Relaxed point defects in C5H13O4N3S (P-1)

Each is one defect in a periodic cell, named by the atoms that it adds and removes. Nearby atoms may have rearranged, and its site needn't be the most stable one. Unless it was free, the lattice is the bulk crystal's, which may come from another functional.

Cr in place of one C atom (C29CrH78N18O24S6, charge -2, atomic moments summing to 1.8 μB), relaxed in r2SCAN+rVV10:
156
Lattice="-8.9795 -6.1824 0.0246 -0.7816 -3.9791 11.0995 -10.796 6.2942 0.2055" pbc="T T T"
O -6.893 -4.574 0.151
O -11.038 1.603 0.241
O -4.466 1.565 0.218
H -7.939 -1.758 0.602
H -13.323 -3.768 0.745
H -6.778 -3.779 0.743
H -14.517 -1.656 0.687
H -16.832 -1.117 0.718
H -12.206 4.406 0.718
H -3.611 -1.288 0.784
H -10.112 -1.194 0.796
H -17.794 0.133 0.809
H -10.936 2.423 0.797
H -11.075 0.043 0.949
H -4.534 -0.038 0.928
O -17.745 -0.843 0.978
H -7.73 2.49 1.154
H -10.124 -3.803 1.287
O -10.945 -0.889 1.251
O -4.387 -0.943 1.292
H -12.349 -1.772 1.388
H -5.889 -1.807 1.423
H -14.46 2.325 1.353
H -10.082 4.445 1.397
O -13.18 -2.305 1.507
O -6.73 -2.312 1.531
O -10.875 3.878 1.586
C -7.715 2.561 2.244
C -10.112 -3.772 2.379
C -14.382 2.367 2.442
H -13.308 -2.435 2.496
H -15.852 -3.011 2.597
H -6.96 -2.334 2.552
H -8.653 2.988 2.599
H -11.015 3.825 2.582
H -4.547 -3.636 2.67
H -11.034 -3.319 2.744
H -9.237 -3.226 2.742
H -13.592 3.061 2.736
S -7.545 0.877 2.831
S -10.016 -5.482 2.9
H -7.174 -4.709 2.853
H -4.299 1.126 2.904
H -10.885 1.296 2.943
H -17.559 -0.704 2.961
S -13.99 0.702 2.975
H -4.032 -1.195 3.145
H -10.528 -1.024 3.13
C -6.825 -4.694 3.879
C -13.212 -4.998 4.006
O -7.279 -2.363 3.973
N -17.542 -0.786 3.974
C -10.825 1.335 4.022
O -13.479 -2.637 4.056
N -10.451 -1.004 4.147
O -11.301 3.661 4.131
N -3.935 -1.164 4.161
H -17.095 -1.627 4.323
C -9.858 -5.281 4.628
C -13.313 -3.762 4.632
C -6.849 -3.467 4.572
H -10.258 -1.871 4.636
C -7.494 1.147 4.558
H -3.771 -2.031 4.668
C -17.315 0.369 4.71
C -14.01 0.921 4.72
C -11.041 2.541 4.68
H -9.512 -7.338 4.761
H -7.276 -0.943 4.795
C -4.049 0.031 4.751
C -10.609 0.174 4.766
H -13.714 -1.159 4.891
N -7.602 2.352 5.067
N -9.996 -4.115 5.218
N -9.618 -6.439 5.283
N -7.328 0.011 5.276
N -14.184 2.069 5.276
N -13.862 -0.271 5.399
N -6.449 -3.402 5.846
N -13.221 -3.766 6.016
N -16.86 0.197 5.95
N -12.948 -6.104 6.145
N -10.548 0.183 6.137
N -10.962 2.503 6.061
H -6.625 -2.488 6.277
C -3.642 -4.22 6.472
C -16.52 -3.731 6.464
H -13.304 -2.838 6.514
H -16.713 -1.609 6.493
C -9.832 -4.102 6.58
H -11.067 3.412 6.576
C -9.451 -6.475 6.656
C -13.05 -4.922 6.701
H -10.101 -2.05 6.706
C -7.25 0.062 6.664
C -10.726 1.347 6.722
Cr -5.522 -4.764 6.83
H -3.876 -2.189 6.813
C -13.802 -0.302 6.784
N -16.629 -2.514 7.008
N -3.318 -2.986 7.115
O -9.208 -7.605 7.194
N -9.97 -2.922 7.205
C -7.372 1.32 7.245
C -9.574 -5.258 7.317
O -13.45 -1.421 7.32
O -7.068 -1.033 7.28
C -14.13 0.862 7.467
H -16.569 -2.47 8.02
H -3.324 -3.064 8.132
H -9.806 -2.891 8.211
H -16.291 -4.765 8.345
H -9.396 -5.208 8.382
S -12.975 -4.721 8.434
H -11.916 -6.867 8.528
H -13.882 0.938 8.519
S -10.675 1.532 8.455
H -11.245 -0.79 8.638
H -4.721 -0.817 8.649
H -9.468 -0.531 8.554
H -9.534 -7.749 8.742
H -7.204 -1.306 8.817
S -6.384 -4.608 8.941
H -13.719 -1.567 8.859
H -6.954 -6.962 9.011
C -12.816 -6.427 8.96
C -10.411 -0.165 8.962
H -15.988 -0.422 9.18
C -6.132 -6.348 9.391
O -9.724 -7.804 9.729
O -7.308 -1.478 9.804
H -10.53 -8.367 9.87
H -8.096 -2.066 9.919
O -13.879 -1.656 9.855
H -12.727 -6.387 10.048
H -14.733 -2.15 9.977
O -16.173 -2.965 10.144
O -9.498 -2.999 10.113
H -10.352 -0.13 10.051
O -2.905 -3.098 10.167
H -2.841 -4.057 10.389
H -9.354 -3.937 10.389
H -6.089 -6.442 10.478
H -9.614 -6.329 10.525
H -16.064 -3.889 10.478
H -3.776 -2.81 10.538
H -10.348 -2.726 10.542
H -8.42 -8.326 10.632
H -16.983 -2.618 10.589
H -13.863 -0.177 10.647
H -7.2 -0.077 10.603
H -12.592 -2.194 10.736
H -5.973 -2.243 10.667
O -9.492 -5.525 11.094
O -16.058 -5.435 11.181
O -13.754 0.63 11.218

Cr in place of one C atom (C29CrH78N18O24S6, charge -4, atomic moments summing to 3 μB), relaxed in r2SCAN+rVV10:
156
Lattice="-8.9795 -6.1824 0.0246 -0.7816 -3.9791 11.0995 -10.796 6.2942 0.2055" pbc="T T T"
O -6.894 -4.61 0.054
O -11.124 1.529 0.211
O -4.523 1.702 0.287
H -6.781 -3.725 0.617
H -7.936 -1.894 0.612
H -16.844 -1.12 0.625
H -14.513 -1.611 0.728
H -17.813 0.126 0.717
H -10.966 2.351 0.748
H -12.155 4.468 0.718
H -13.39 -3.648 0.844
H -10.106 -1.269 0.848
H -3.599 -1.152 0.792
O -17.766 -0.862 0.859
H -4.618 0.022 0.899
H -11.084 -0.035 0.97
H -5.983 -1.899 1.106
H -7.605 2.391 1.104
H -9.937 -3.948 1.281
O -6.756 -2.457 1.314
O -10.943 -0.948 1.309
O -4.419 -0.871 1.254
H -14.372 2.618 1.412
H -10.043 4.392 1.36
H -12.364 -1.746 1.509
O -10.827 3.805 1.53
O -13.234 -2.21 1.645
C -7.607 2.473 2.191
C -9.953 -3.942 2.373
C -14.355 2.654 2.503
H -8.499 3.007 2.516
H -10.968 3.692 2.52
H -6.599 -4.766 2.645
H -15.697 -3.184 2.572
H -13.381 -2.301 2.647
H -10.825 -3.386 2.721
H -4.528 -3.295 2.66
H -6.732 -2.482 2.721
H -9.033 -3.495 2.758
H -17.119 -0.782 2.828
S -7.629 0.79 2.805
H -13.549 3.303 2.848
S -10.067 -5.648 2.895
H -4.397 1.358 2.948
S -14.085 0.966 3.025
H -10.828 1.041 2.967
H -4.143 -0.965 3.121
H -10.374 -1.28 3.304
C -6.611 -4.8 3.729
O -6.674 -2.407 3.78
N -16.903 -0.853 3.817
C -10.799 1.126 4.044
O -11.31 3.445 4.036
C -13.302 -4.787 4.05
N -3.921 -0.952 4.116
O -13.588 -2.427 4.166
H -17.095 -1.769 4.212
N -10.285 -1.192 4.31
C -6.61 -3.6 4.438
C -7.453 1.109 4.519
C -9.818 -5.452 4.635
H -3.918 -1.842 4.601
C -17.336 0.226 4.609
C -11.042 2.356 4.646
C -13.399 -3.577 4.718
H -9.704 -7.543 4.764
H -6.961 -0.908 4.783
C -10.523 0.016 4.85
C -4.081 0.218 4.775
C -14.145 1.132 4.762
H -10.165 -2.024 4.885
H -13.874 -0.953 4.921
N -7.742 2.286 5.059
N -9.668 -4.307 5.189
N -9.76 -6.662 5.292
N -7.152 -0.012 5.261
N -14.286 2.295 5.35
N -13.98 -0.041 5.425
N -6.795 -6.274 5.665
N -6.511 -3.525 5.758
N -11.019 2.389 6.029
N -12.943 -5.964 6.145
N -13.298 -3.611 6.087
H -6.492 -2.571 6.124
N -10.464 0.104 6.209
C -16.619 -3.786 6.433
C -3.517 -4.001 6.516
H -17.161 -1.717 6.487
H -11.229 3.306 6.531
C -9.231 -4.3 6.563
H -13.433 -2.716 6.59
C -7.082 0.049 6.642
C -9.657 -6.714 6.674
H -3.758 -1.938 6.671
C -10.713 1.276 6.737
C -13.098 -4.796 6.766
C -13.947 -0.082 6.809
Cr -7.328 -4.915 6.871
N -16.911 -2.596 7.003
H -8.951 -2.319 6.952
N -3.667 -2.833 7.144
O -9.742 -7.9 7.201
N -9.612 -3.055 7.203
C -7.278 1.295 7.222
O -6.837 -1.045 7.26
C -9.467 -5.53 7.357
O -13.725 -1.213 7.36
C -14.146 1.122 7.467
H -16.778 -2.534 8.006
H -9.56 -3.151 8.217
H -3.652 -2.844 8.16
H -16.195 -4.783 8.322
H -9.601 -5.5 8.433
S -12.805 -4.589 8.48
H -14.16 1.152 8.547
S -10.677 1.488 8.471
H -11.958 -6.818 8.604
H -11.182 -0.866 8.579
H -9.43 -0.552 8.6
H -9.747 -7.887 8.723
H -13.75 -6.787 8.703
H -16.284 -0.287 8.711
H -7.119 -1.279 8.765
H -13.867 -1.393 8.91
C -12.823 -6.298 9.015
C -10.398 -0.215 8.969
S -6.53 -4.455 9.119
H -7.121 -6.826 9.152
C -6.201 -6.241 9.264
O -9.821 -7.883 9.742
O -7.289 -1.398 9.76
H -10.647 -8.389 9.947
H -8.046 -2.021 9.893
O -13.976 -1.534 9.905
H -14.833 -2.037 10.016
H -12.75 -6.277 10.105
O -3.089 -3.054 10.12
O -16.2 -2.902 10.139
H -10.395 -0.2 10.06
H -5.781 -6.464 10.249
O -9.389 -2.989 10.339
H -2.974 -3.997 10.387
H -9.697 -6.36 10.542
H -9.256 -3.95 10.517
H -16.055 -3.823 10.462
H -8.447 -8.408 10.557
H -10.311 -2.787 10.611
H -3.914 -2.744 10.575
H -17.053 -2.6 10.563
H -7.152 -0.021 10.588
H -12.664 -2.226 10.709
H -6.011 -2.105 10.715
H -13.869 -0.097 10.684
O -9.555 -5.6 11.156
O -16.019 -5.386 11.179
O -13.708 0.718 11.237

Cr in place of one C atom (C29CrH78N18O24S6, charge -1, atomic moments summing to 2.5 μB), relaxed in r2SCAN+rVV10:
156
Lattice="-8.9795 -6.1824 0.0246 -0.7816 -3.9791 11.0995 -10.796 6.2942 0.2055" pbc="T T T"
O -6.921 -4.586 0.141
O -4.444 1.594 0.217
O -11.046 1.613 0.261
H -7.952 -1.75 0.558
H -6.799 -3.778 0.714
H -14.52 -1.643 0.689
H -3.623 -1.271 0.747
H -12.208 4.443 0.684
H -13.297 -3.747 0.755
H -10.115 -1.188 0.795
H -16.83 -1.111 0.768
H -10.941 2.446 0.797
H -4.547 -0.025 0.907
H -17.795 0.138 0.857
H -11.063 0.057 0.962
O -17.73 -0.831 1.064
H -7.754 2.523 1.175
H -10.073 -3.781 1.276
O -10.938 -0.876 1.264
O -4.399 -0.935 1.258
H -5.887 -1.794 1.362
H -12.339 -1.748 1.397
H -14.487 2.351 1.438
H -10.085 4.464 1.386
O -13.175 -2.272 1.525
O -6.724 -2.307 1.472
O -10.892 3.909 1.559
C -7.721 2.591 2.264
C -10.078 -3.757 2.368
H -13.287 -2.402 2.511
H -6.957 -2.325 2.482
C -14.406 2.402 2.527
H -15.86 -2.97 2.605
H -8.658 3.003 2.638
H -11.03 3.843 2.55
H -4.574 -3.607 2.75
H -11.008 -3.31 2.721
H -9.211 -3.203 2.74
H -7.12 -4.733 2.831
S -7.516 0.907 2.837
H -13.611 3.093 2.812
S -9.986 -5.467 2.889
H -4.28 1.174 2.885
H -10.861 1.292 2.931
H -17.547 -0.731 3.019
S -14.004 0.734 3.041
H -4.075 -1.158 3.069
H -10.489 -1.021 3.124
C -6.797 -4.69 3.865
O -7.289 -2.362 3.924
C -13.186 -4.974 3.988
N -17.457 -0.774 4.032
C -10.79 1.336 4.009
O -13.41 -2.606 4.108
N -3.965 -1.147 4.086
N -10.41 -1 4.142
O -11.299 3.654 4.12
H -17.04 -1.621 4.405
C -6.859 -3.449 4.535
C -9.847 -5.273 4.618
C -13.262 -3.755 4.647
H -3.866 -2.023 4.586
H -10.194 -1.864 4.63
C -7.462 1.166 4.565
H -9.559 -7.343 4.75
C -4.046 0.035 4.707
C -17.277 0.397 4.734
C -11.003 2.542 4.667
H -7.263 -0.919 4.781
C -10.552 0.179 4.758
C -13.948 0.909 4.768
H -13.57 -1.159 4.902
N -7.566 2.368 5.087
N -9.956 -4.107 5.213
N -9.656 -6.443 5.271
N -7.299 0.023 5.273
N -13.701 -0.258 5.426
N -14.158 2.059 5.374
N -6.482 -3.356 5.816
N -13.171 -3.807 6.027
N -16.825 0.3 5.992
N -10.896 2.51 6.048
N -12.938 -6.151 6.104
N -10.473 0.191 6.13
H -6.663 -2.438 6.242
C -3.431 -4.293 6.538
C -16.487 -3.735 6.484
H -13.226 -2.899 6.541
H -16.692 -1.629 6.542
C -9.545 -6.492 6.648
C -9.814 -4.107 6.577
H -11.017 3.422 6.559
C -13.018 -4.978 6.689
H -3.898 -2.28 6.726
H -10.011 -2.051 6.706
C -7.217 0.06 6.662
C -10.645 1.357 6.712
C -13.632 -0.332 6.803
Cr -5.601 -4.644 6.89
N -16.605 -2.526 7.05
O -9.406 -7.645 7.19
N -3.851 -3.169 7.224
N -9.919 -2.928 7.205
C -9.61 -5.278 7.315
O -13.332 -1.442 7.34
O -7.04 -1.039 7.272
C -7.333 1.313 7.255
C -13.926 0.851 7.494
H -16.571 -2.497 8.064
H -3.565 -3.117 8.214
H -9.769 -2.9 8.215
H -9.475 -5.24 8.388
H -16.252 -4.785 8.357
S -12.948 -4.787 8.421
S -10.594 1.554 8.445
H -11.927 -6.944 8.529
H -4.743 -0.865 8.619
H -9.402 -0.518 8.565
H -13.865 0.88 8.574
H -11.179 -0.768 8.655
H -9.616 -7.775 8.765
H -7.188 -1.315 8.831
H -7.129 -6.887 8.867
C -12.829 -6.494 8.942
H -13.732 -1.623 8.926
S -6.411 -4.561 9.027
C -10.342 -0.141 8.969
H -16.151 -0.46 9.063
C -6.274 -6.354 9.294
O -9.787 -7.844 9.753
O -7.297 -1.477 9.816
H -10.596 -8.404 9.877
H -8.088 -2.062 9.931
O -13.945 -1.677 9.898
H -12.756 -6.461 10.032
O -3.024 -3.143 9.989
H -14.81 -2.166 9.999
O -16.221 -2.967 10.135
O -9.502 -2.984 10.106
H -10.283 -0.096 10.059
H -2.921 -4.08 10.288
H -6.234 -6.537 10.37
H -9.365 -3.925 10.372
H -9.657 -6.339 10.518
H -16.101 -3.891 10.471
H -3.843 -2.822 10.455
H -10.349 -2.711 10.537
H -8.461 -8.357 10.634
H -17.038 -2.629 10.578
H -7.208 -0.066 10.612
H -5.972 -2.208 10.69
H -13.889 -0.186 10.655
H -12.617 -2.208 10.778
O -9.515 -5.523 11.063
O -16.066 -5.423 11.188
O -13.762 0.647 11.182

Cr in place of one C atom (C29CrH78N18O24S6, charge +1, atomic moments summing to 1 μB), relaxed in r2SCAN+rVV10:
156
Lattice="-8.9795 -6.1824 0.0246 -0.7816 -3.9791 11.0995 -10.796 6.2942 0.2055" pbc="T T T"
O -6.863 -4.613 0.168
O -10.969 1.646 0.182
O -4.447 1.636 0.221
H -7.911 -1.707 0.484
H -6.727 -3.768 0.676
H -14.534 -1.697 0.669
H -10.131 -1.165 0.72
H -10.846 2.463 0.734
H -12.148 4.501 0.68
H -13.303 -3.712 0.775
H -3.553 -1.201 0.756
H -16.737 -1.125 0.911
H -11.054 0.092 0.869
H -4.485 0.062 0.908
H -17.676 0.135 1.046
H -10.239 -3.794 1.154
O -4.369 -0.871 1.214
O -10.958 -0.85 1.162
H -5.789 -1.735 1.31
H -7.741 2.472 1.291
O -6.62 -2.275 1.404
H -12.384 -1.705 1.384
O -17.565 -0.799 1.355
H -14.405 2.487 1.422
H -9.99 4.491 1.419
O -13.207 -2.241 1.531
O -10.817 3.951 1.527
C -10.174 -3.738 2.243
H -6.792 -2.369 2.385
C -7.737 2.517 2.383
H -9.311 -3.139 2.544
H -13.36 -2.315 2.517
C -14.373 2.531 2.514
H -11 3.872 2.505
H -11.101 -3.329 2.645
H -4.491 -3.3 2.682
H -8.687 2.925 2.732
S -9.982 -5.433 2.785
H -15.874 -3.061 2.753
H -13.492 3.089 2.841
H -6.621 -4.896 2.907
S -7.555 0.822 2.928
H -11.001 1.346 2.87
H -4.369 1.284 2.882
H -10.632 -0.974 3.007
H -4.032 -1.041 3.068
H -17.318 -0.92 3.148
S -14.273 0.824 3.05
C -10.915 1.367 3.948
C -13.227 -4.854 3.981
C -6.734 -4.893 3.987
O -7.027 -2.537 3.971
N -10.549 -0.972 4.027
O -13.6 -2.508 4.107
N -3.905 -1.017 4.082
O -11.309 3.71 4.109
N -17.24 -0.962 4.173
C -9.895 -5.234 4.494
H -10.374 -1.848 4.506
C -13.362 -3.639 4.645
C -6.901 -3.632 4.619
H -17.022 -1.854 4.615
H -3.767 -1.892 4.579
C -11.067 2.566 4.63
H -9.678 -7.354 4.66
C -10.681 0.191 4.673
C -4.015 0.166 4.7
C -7.473 1.031 4.655
H -7.138 -1.031 4.796
C -14.158 1.017 4.78
H -13.8 -1.05 4.911
C -17.341 0.172 4.877
N -10.011 -4.05 5.074
N -9.72 -6.415 5.164
N -7.614 2.197 5.248
N -7.234 -0.13 5.318
N -13.928 -0.15 5.432
N -14.283 2.182 5.375
N -6.439 -6.188 6.028
N -13.23 -3.677 6.025
N -6.882 -3.598 5.984
N -10.577 0.168 6.045
N -10.948 2.493 6.007
N -12.853 -6.006 6.093
C -9.824 -3.997 6.415
H -6.764 -2.634 6.431
C -9.5 -6.438 6.515
C -3.364 -4.114 6.536
H -13.361 -2.773 6.543
H -11.058 3.376 6.531
C -16.479 -3.981 6.642
H -10.328 -2.007 6.615
C -12.988 -4.837 6.681
H -3.647 -2.063 6.672
C -7.098 -0.164 6.694
C -10.711 1.324 6.656
H -16.734 -1.931 6.778
C -13.789 -0.197 6.809
Cr -7.196 -5.03 7.021
O -9.392 -7.528 7.117
N -10.056 -2.879 7.073
C -9.321 -5.147 7.15
N -3.458 -2.932 7.162
O -6.834 -1.288 7.248
N -16.622 -2.809 7.275
O -13.534 -1.33 7.342
C -7.25 1.043 7.36
C -13.931 1.014 7.479
H -9.933 -2.882 8.098
H -9.455 -5.139 8.235
H -3.37 -2.916 8.178
H -16.497 -2.797 8.289
S -12.854 -4.644 8.41
S -10.606 1.521 8.383
H -16.128 -5.102 8.461
H -9.483 -0.586 8.514
H -11.894 -6.836 8.609
H -11.277 -0.772 8.618
H -4.71 -0.704 8.572
H -13.805 1.049 8.553
H -9.602 -7.807 8.801
H -7.137 -1.482 8.843
H -6.905 -7.021 8.946
S -6.234 -4.671 8.893
H -13.752 -1.527 8.925
C -10.411 -0.176 8.916
C -12.807 -6.351 8.954
H -15.922 -0.503 9.042
C -6.048 -6.43 9.288
O -9.754 -7.879 9.771
O -7.328 -1.603 9.816
H -10.589 -8.412 9.905
O -9.587 -3.057 9.875
H -8.159 -2.142 9.885
O -13.901 -1.616 9.912
H -12.807 -6.303 10.046
H -14.72 -2.163 10.043
H -10.346 -0.132 10.007
O -2.985 -3.074 10.057
H -9.451 -3.97 10.233
O -16.157 -3.014 10.175
H -2.889 -4.019 10.338
H -5.992 -6.508 10.376
H -10.386 -2.717 10.365
H -9.617 -6.365 10.491
H -16.047 -3.951 10.477
H -3.811 -2.745 10.501
H -16.977 -2.697 10.628
H -7.249 -0.13 10.615
H -8.418 -8.426 10.672
H -12.558 -2.151 10.726
H -6.003 -2.169 10.724
H -13.846 -0.127 10.672
O -9.46 -5.512 10.973
O -16.097 -5.49 11.18
O -13.722 0.704 11.205

Cr in place of one C atom (C29CrH78N18O24S6, charge +2), relaxed in r2SCAN+rVV10:
156
Lattice="-8.9795 -6.1824 0.0246 -0.7816 -3.9791 11.0995 -10.796 6.2942 0.2055" pbc="T T T"
O -6.824 -4.615 0.033
O -2.148 -1.409 0.068
O -4.513 1.712 0.205
O -10.969 1.701 0.275
H -7.964 -1.832 0.519
H -6.76 -3.769 0.574
H -14.506 -1.68 0.569
H -13.294 -3.58 0.761
H -16.701 -1.158 0.809
H -10.187 -1.128 0.829
H -10.849 2.508 0.847
H -12.141 4.666 0.826
H -3.594 -1.156 1.015
H -17.654 0.07 0.966
H -11.124 0.121 0.958
O -11.029 -0.824 1.244
H -4.64 -0.016 1.2
H -10.262 -3.806 1.337
H -12.349 -1.752 1.314
O -17.521 -0.853 1.273
H -7.845 2.372 1.303
O -6.691 -2.394 1.407
O -13.169 -2.319 1.442
H -5.853 -1.863 1.373
H -14.494 2.506 1.359
O -4.424 -0.916 1.501
H -9.974 4.489 1.462
O -10.824 3.999 1.613
C -10.2 -3.762 2.428
H -6.897 -2.512 2.386
H -13.352 -2.371 2.431
C -7.759 2.413 2.393
C -14.393 2.545 2.447
H -10.944 3.912 2.601
H -4.513 -3.368 2.693
H -15.876 -3.164 2.708
H -9.333 -3.171 2.735
H -13.537 3.165 2.724
H -6.713 -5.036 2.752
H -11.123 -3.346 2.833
H -8.679 2.818 2.816
S -7.542 0.712 2.915
S -10.003 -5.463 2.96
S -14.12 0.85 2.962
H -10.956 1.354 2.983
H -17.104 -1.052 3.134
H -10.65 -0.98 3.132
H -4.367 1.209 3.123
H -3.884 -1.046 3.584
C -6.682 -5.008 3.834
O -7.146 -2.673 3.969
O -13.605 -2.431 4.003
N -10.545 -0.973 4.147
C -10.834 1.38 4.058
C -13.232 -4.777 4.205
N -17.018 -1.039 4.151
O -11.131 3.74 4.219
C -6.904 -3.809 4.499
H -16.848 -1.911 4.644
H -10.347 -1.844 4.627
N -3.763 -0.886 4.583
C -7.429 0.901 4.643
C -9.88 -5.266 4.667
C -13.381 -3.476 4.687
C -14.123 1.055 4.687
C -10.924 2.589 4.738
H -9.4 -7.336 4.801
H -7.161 -1.176 4.785
C -17.215 0.125 4.776
C -10.612 0.203 4.782
H -13.62 -0.95 4.868
C -12.914 -5.827 5.07
H -3.438 -1.65 5.16
N -7.533 2.069 5.237
N -9.563 -6.421 5.325
N -10.061 -4.098 5.258
N -7.201 -0.267 5.3
N -14.452 2.192 5.259
N -13.774 -0.056 5.385
N -6.345 -6.171 5.945
N -6.871 -3.873 5.887
N -13.272 -3.317 6.067
N -10.777 2.519 6.113
N -10.47 0.182 6.15
N -12.795 -5.588 6.427
C -3.631 -4.085 6.414
H -6.969 -2.975 6.404
C -6.574 -5.026 6.541
H -4.803 -2.415 6.53
H -13.334 -2.346 6.534
C -16.363 -4.102 6.625
C -9.966 -4.072 6.61
H -10.795 3.412 6.633
C -9.443 -6.464 6.687
H -16.685 -2.06 6.746
H -10.106 -2.02 6.74
C -7.021 -0.301 6.671
C -13.66 -0.04 6.761
C -10.571 1.343 6.757
C -13.04 -4.352 6.858
N -4.081 -2.947 7.007
O -9.028 -7.514 7.246
N -16.459 -2.918 7.241
N -9.982 -2.908 7.231
O -6.766 -1.442 7.206
H -2.977 -1.212 7.247
C -7.118 0.916 7.337
C -9.856 -5.28 7.411
O -13.317 -1.112 7.362
C -13.967 1.158 7.397
H -4.208 -3.02 8.013
Cr -11.718 -6.128 8.121
S -6.537 -4.845 8.279
H -16.355 -2.887 8.258
H -9.888 -2.894 8.257
H -15.966 -5.224 8.436
H -9.367 -5.142 8.375
H -6.922 -7.198 8.51
H -13.186 -7.024 8.535
H -13.927 1.221 8.477
S -10.48 1.525 8.489
H -10.006 -7.559 8.604
S -12.871 -4.222 8.577
H -9.328 -0.559 8.601
H -15.968 -0.511 8.576
H -11.116 -0.774 8.716
C -6.129 -6.507 8.801
H -7.029 -1.611 8.789
H -13.657 -1.268 9
C -10.258 -0.169 9.018
O -10.757 -7.236 9.186
H -12.997 -6.643 9.227
H -2.642 -2.479 9.808
O -7.211 -1.689 9.778
H -6.04 -6.457 9.889
H -8.067 -2.187 9.905
O -3.368 -3.101 10.04
O -13.859 -1.355 9.969
O -9.518 -2.992 10.055
O -16.015 -2.936 10.131
H -14.655 -1.945 10.05
H -10.187 -0.127 10.108
H -3.033 -3.967 10.436
H -15.914 -3.878 10.409
H -9.416 -3.915 10.393
H -8.278 -8.462 10.452
H -9.82 -6.23 10.48
H -10.327 -2.643 10.523
H -7.189 -0.111 10.504
H -16.853 -2.643 10.556
H -6.086 -2.1 10.648
H -4.425 -2.596 10.759
H -12.521 -2.039 10.796
H -13.844 0.103 10.794
O -16.043 -5.47 11.058
O -9.519 -5.508 11.064

Cr in place of one C atom (C29CrH78N18O24S6, atomic moments summing to 1.7 μB), relaxed in r2SCAN+rVV10:
156
Lattice="-8.9795 -6.1824 0.0246 -0.7816 -3.9791 11.0995 -10.796 6.2942 0.2055" pbc="T T T"
O -6.889 -4.643 0.153
O -11.112 1.676 0.34
H -13.339 -3.636 0.642
H -8.058 -1.775 0.621
H -14.587 -1.67 0.595
H -3.773 -1.143 0.577
H -4.691 0.14 0.628
H -6.756 -3.806 0.675
O -4.677 -0.828 0.817
H -12.249 4.569 0.754
H -16.798 -1.162 0.878
H -10.225 -1.154 0.9
H -11.004 2.501 0.882
H -17.715 0.098 1.032
H -11.15 0.11 1.063
H -5.948 -1.734 1.196
H -14.189 2.166 1.181
O -17.619 -0.84 1.335
H -7.837 2.463 1.307
H -10.246 -4.018 1.398
O -6.719 -2.331 1.413
H -12.453 -1.667 1.421
O -11.029 -0.819 1.377
O -13.287 -2.207 1.483
H -10.068 4.492 1.507
O -10.911 3.989 1.663
H -4.491 -3.581 2.264
C -14.3 2.299 2.259
H -6.842 -2.382 2.406
C -7.791 2.504 2.398
C -10.161 -3.897 2.482
H -13.537 -2.269 2.454
H -13.258 -4.489 2.62
H -13.517 2.956 2.643
H -9.215 -3.411 2.741
H -15.919 -3.076 2.748
H -11.019 3.904 2.653
H -6.806 -4.95 2.794
H -8.727 2.903 2.791
H -11.022 -3.359 2.875
S -14.152 0.656 2.947
S -7.579 0.806 2.924
H -4.757 -1.408 2.968
H -10.981 1.353 3.061
S -10.127 -5.566 3.155
H -17.208 -0.974 3.197
H -10.672 -0.991 3.22
C -13.137 -4.65 3.694
N -4.101 -1.47 3.746
C -6.684 -4.899 3.869
O -7.084 -2.555 3.982
O -13.937 -2.447 4.021
C -10.877 1.381 4.138
H -4.032 -2.406 4.166
N -10.583 -0.975 4.239
N -17.112 -0.946 4.213
Cr -3.261 0.023 4.227
O -11.149 3.744 4.286
C -6.802 -3.676 4.523
C -13.508 -3.572 4.499
H -16.875 -1.805 4.702
H -10.397 -1.835 4.741
C -14.088 0.95 4.666
C -7.474 0.999 4.653
H -7.111 -1.059 4.787
C -17.209 0.24 4.822
C -10.961 2.593 4.813
C -9.726 -5.284 4.862
H -13.889 -1.118 4.876
C -10.669 0.205 4.869
H -9.32 -7.347 4.967
N -14.189 2.146 5.201
N -7.215 -0.16 5.306
N -7.637 2.157 5.252
N -9.838 -4.108 5.406
N -13.907 -0.183 5.377
N -9.412 -6.433 5.494
N -6.613 -3.696 5.894
N -13.384 -3.639 5.878
N -6.261 -6.028 5.981
N -12.446 -5.801 6.012
N -10.546 0.195 6.236
N -10.83 2.534 6.189
C -3.268 -4.079 6.362
H -13.602 -2.779 6.416
H -6.703 -2.782 6.404
H -3.537 -2.021 6.396
C -6.372 -4.852 6.562
C -12.924 -4.738 6.556
C -16.503 -4.023 6.645
C -7.101 -0.208 6.684
H -10.878 3.431 6.722
C -9.698 -4.078 6.776
H -16.792 -1.975 6.78
C -13.79 -0.169 6.755
C -10.646 1.359 6.837
C -9.316 -6.462 6.878
N -3.351 -2.864 6.927
H -10.035 -2.043 6.856
O -6.841 -1.342 7.217
N -16.648 -2.85 7.273
O -13.628 -1.289 7.341
O -9.082 -7.591 7.417
N -9.79 -2.885 7.368
C -7.278 0.994 7.356
C -13.859 1.083 7.361
C -9.483 -5.241 7.525
H -3.305 -2.81 7.944
S -6.247 -4.645 8.286
S -12.999 -4.504 8.32
H -16.532 -2.827 8.288
H -9.788 -2.861 8.391
H -13.763 1.171 8.435
H -6.977 -6.92 8.535
H -11.78 -6.57 8.465
H -16.158 -5.152 8.457
H -13.554 -6.828 8.567
H -9.416 -5.196 8.604
H -15.984 -0.494 8.611
S -10.573 1.538 8.568
H -11.306 -0.745 8.711
H -9.512 -0.591 8.734
C -6.093 -6.347 8.824
H -7.21 -1.52 8.763
H -9.54 -7.782 8.942
C -12.72 -6.189 8.869
H -13.788 -1.437 8.927
C -10.455 -0.171 9.084
O -7.39 -1.565 9.75
H -10.661 -8.398 9.924
O -9.813 -7.869 9.9
H -6.01 -6.291 9.912
O -3.063 -3.056 9.893
H -8.184 -2.131 9.923
O -13.943 -1.529 9.916
H -12.66 -6.146 9.96
H -14.772 -2.067 10.019
O -16.194 -2.953 10.144
H -2.964 -3.975 10.243
O -9.59 -3.016 10.24
H -10.461 -0.147 10.176
H -3.882 -2.694 10.323
H -16.09 -3.894 10.43
H -9.522 -3.962 10.519
H -7.303 -0.096 10.536
H -9.778 -6.387 10.622
H -17.027 -2.649 10.588
H -6.048 -2.051 10.569
H -8.483 -8.448 10.703
H -10.43 -2.685 10.651
H -13.889 -0.051 10.695
H -12.645 -2.113 10.814
O -9.631 -5.553 11.148
O -16.156 -5.463 11.114
O -5.259 -2.239 11.146
O -13.78 0.779 11.233
